Relaxed crystal structures

NbSCl (Pmmn), relaxed in vdW-DF3-opt2:
{"group": "Pmmn", "origin": 2, "cell": {"a": 3.339, "b": 4.79, "c": 7.226}, "sites": [["Nb", "2b", 0.25, 0.75, 0.0951], ["S", "2a", 0.25, 0.25, 0.1633], ["Cl", "2a", 0.25, 0.25, 0.6418]]}

ScSCl (Pmmn), relaxed in vdW-DF3-opt2:
{"group": "Pmmn", "origin": 2, "cell": {"a": 3.66, "b": 5.083, "c": 7.311}, "sites": [["Sc", "2b", 0.25, 0.75, 0.1409], ["S", "2a", 0.25, 0.25, 0.1059], ["Cl", "2a", 0.25, 0.25, 0.6269]]}

Nb4CH3S8 (R3m), relaxed in vdW-DF3-opt2:
{"group": "R3m", "cell": {"a": 6.678, "c": 22.539}, "sites": [["Nb", "9b", 0.1766, 0.8234, 0], ["Nb", "3a", 0, 0, 0.6684], ["S", "3a", 0, 0, 0.0627], ["S", "9b", 0.5001, 0.4999, 0.0716], ["S", "3a", 0, 0, 0.9354], ["S", "9b", 0.503, 0.497, 0.9307], ["C", "3a", 0, 0, 0.1422], ["H", "9b", 0.9094, 0.0906, 0.1571]]}

Nb4SiS8F3 (R3m), relaxed in vdW-DF3-opt2:
{"group": "R3m", "cell": {"a": 6.681, "c": 25.559}, "sites": [["Nb", "9b", 0.1764, 0.8236, 0], ["Nb", "3a", 0, 0, 0.6668], ["S", "3a", 0, 0, 0.0579], ["S", "9b", 0.5008, 0.4992, 0.0622], ["S", "3a", 0, 0, 0.9437], ["S", "9b", 0.5016, 0.4984, 0.9383], ["Si", "3a", 0, 0, 0.1419], ["F", "9b", 0.8706, 0.1294, 0.1616]]}

Nb3Si2S6F6 (Cm), relaxed in vdW-DF3-opt2:
{"group": "Cm", "cell": {"a": 5.79, "b": 10.021, "c": 10.997, "beta": 102.29}, "sites": [["Nb", "2a", 0.3483, 0, 0], ["Nb", "4b", 0.8233, 0.175, 0], ["S", "2a", 0.0551, 0, 0.139], ["S", "2a", 0.9418, 0, 0.861], ["S", "4b", 0.0578, 0.3333, 0.1475], ["S", "4b", 0.9388, 0.3333, 0.8525], ["Si", "2a", 0.1293, 0, 0.338], ["Si", "2a", 0.8667, 0, 0.6619], ["F", "2a", 0.8852, 0, 0.3812], ["F", "4b", 0.2743, 0.1291, 0.389], ["F", "2a", 0.5904, 0, 0.6103], ["F", "4b", -0.0204, 0.1291, 0.6158]]}

Nb2SiS4F3 (R3m), relaxed in vdW-DF3-opt2:
{"group": "R3m", "cell": {"a": 6.684, "c": 30.598}, "sites": [["Nb", "9b", 0.1792, 0.8208, 0], ["Nb", "3a", 0, 0, 0.6666], ["S", "3a", 0, 0, 0.0475], ["S", "9b", 0.5012, 0.4988, 0.0521], ["S", "3a", 0, 0, 0.9525], ["S", "9b", 0.501, 0.499, 0.9479], ["Si", "3a", 0, 0, 0.1173], ["Si", "3a", 0, 0, 0.8824], ["F", "9b", 0.8714, 0.1286, 0.1345], ["F", "9b", 0.8708, 0.1292, 0.866]]}

Nb2SiS4F3 (Cm), relaxed in vdW-DF3-opt2:
{"group": "Cm", "cell": {"a": 11.644, "b": 6.704, "c": 10.48, "beta": 100.76}, "sites": [["Nb", "2a", 0.824, 0, 0], ["Nb", "4b", 0.0904, 0.2502, -0.0004], ["Nb", "2a", 0.324, 0, -0.0009], ["S", "2a", 0.0222, 0, 0.1456], ["S", "2a", 0.5212, 0, 0.1425], ["S", "4b", 0.275, 0.2497, 0.1544], ["S", "2a", 0.9733, 0, 0.8569], ["S", "2a", 0.4732, 0, 0.8535], ["S", "4b", 0.2229, 0.2503, 0.8447], ["Si", "2a", 0.059, 0, 0.353], ["Si", "2a", 0.4404, 0, 0.6454], ["F", "2a", 0.1955, 0, 0.4031], ["F", "4b", 0.0041, 0.1925, 0.4042], ["F", "2a", 0.5611, 0, 0.5977], ["F", "4b", 0.3683, 0.1935, 0.5963]]}

CuNb8Si2S16F6 (R3m), relaxed in vdW-DF3-opt2:
{"group": "R3m", "cell": {"a": 6.688, "c": 49.794}, "sites": [["Nb", "9b", 0.827, 0.173, 0], ["Nb", "3a", 0, 0, 0.3333], ["S", "3a", 0, 0, 0.9698], ["S", "9b", 0.4993, 0.5007, 0.9684], ["S", "3a", 0, 0, 0.0296], ["S", "9b", 0.5032, 0.4968, 0.0319], ["Si", "3a", 0, 0, 0.9267], ["F", "9b", 0.1291, 0.8709, 0.9167], ["Cu", "3a", 0, 0, 0.3885], ["Nb", "9b", 0.8216, 0.1784, 0.4605], ["Nb", "3a", 0, 0, 0.7933], ["S", "3a", 0, 0, 0.432], ["S", "9b", 0.4995, 0.5005, 0.4283], ["S", "3a", 0, 0, 0.4899], ["S", "9b", 0.4984, 0.5016, 0.4923], ["Si", "3a", 0, 0, 0.5329], ["F", "9b", 0.1285, 0.8715, 0.5434]]}

Nb4Si2S8Cl3F3 (R3m), relaxed in vdW-DF3-opt2:
{"group": "R3m", "cell": {"a": 6.704, "c": 32.635}, "sites": [["Nb", "9b", 0.1782, 0.8218, 0], ["Nb", "3a", 0, 0, 0.6671], ["S", "3a", 0, 0, 0.0443], ["S", "9b", 0.5007, 0.4993, 0.049], ["S", "3a", 0, 0, 0.9541], ["S", "9b", 0.501, 0.499, 0.9519], ["Si", "3a", 0, 0, 0.1097], ["Si", "3a", 0, 0, 0.8869], ["F", "9b", 0.8719, 0.1281, 0.1259], ["Cl", "9b", 0.8357, 0.1643, 0.8662]]}

CuNb8Si2S16F6 (R3m), relaxed in vdW-DF3-opt2:
{"group": "R3m", "cell": {"a": 6.692, "c": 48.316}, "sites": [["Nb", "9b", 0.8269, 0.1731, 0], ["Nb", "3a", 0, 0, 0.3332], ["S", "3a", 0, 0, 0.969], ["S", "9b", 0.4993, 0.5007, 0.9674], ["S", "3a", 0, 0, 0.0304], ["S", "9b", 0.503, 0.497, 0.0329], ["Si", "3a", 0, 0, 0.9247], ["F", "9b", 0.1284, 0.8716, 0.914], ["Cu", "3a", 0, 0, 0.3903], ["Nb", "9b", 0.1783, 0.8217, 0.4648], ["Nb", "3a", 0, 0, 0.1311], ["S", "3a", 0, 0, 0.4352], ["S", "9b", 0.5007, 0.4993, 0.4317], ["S", "3a", 0, 0, 0.495], ["S", "9b", 0.5014, 0.4986, 0.4976], ["Si", "3a", 0, 0, 0.5393], ["F", "9b", 0.8716, 0.1284, 0.55]]}

CuNb8Si2S16F6 (P-3m1), relaxed in vdW-DF3-opt2:
{"group": "P-3m1", "cell": {"a": 6.698, "c": 15.789}, "sites": [["Cu", "1a", 0, 0, 0], ["Nb", "2c", 0, 0, 0.1889], ["Nb", "6i", 0.5066, 0.4934, 0.1897], ["S", "2d", "1/3", "2/3", 0.097], ["S", "6i", 0.8303, 0.1697, 0.0898], ["S", "2d", "1/3", "2/3", 0.2849], ["S", "6i", 0.8345, 0.1655, 0.2893], ["Si", "2d", "1/3", "2/3", 0.4204], ["F", "6i", 0.205, 0.795, 0.4532]]}

CuNb8Si2S16F6 (P3m1), relaxed in vdW-DF3-opt2:
{"group": "P3m1", "cell": {"a": 6.7, "c": 15.919}, "sites": [["Cu", "1b", "1/3", "2/3", 0.9698], ["Nb", "1a", 0, 0, 0.1944], ["Nb", "3d", 0.5116, 0.4884, 0.1955], ["S", "1b", "1/3", "2/3", 0.1067], ["S", "3d", 0.8342, 0.1658, 0.0953], ["S", "1b", "1/3", "2/3", 0.2874], ["S", "3d", 0.8347, 0.1653, 0.2951], ["Si", "1b", "1/3", "2/3", 0.4218], ["F", "3d", 0.205, 0.795, 0.4544], ["Nb", "1a", 0, 0, 0.8018], ["Nb", "3d", 0.4922, 0.5078, 0.8062], ["S", "1c", "2/3", "1/3", 0.898], ["S", "3d", 0.16, 0.84, 0.9047], ["S", "1c", "2/3", "1/3", 0.7134], ["S", "3d", 0.1674, 0.8326, 0.7055], ["Si", "1c", "2/3", "1/3", 0.5788], ["F", "3d", 0.795, 0.205, 0.5462]]}
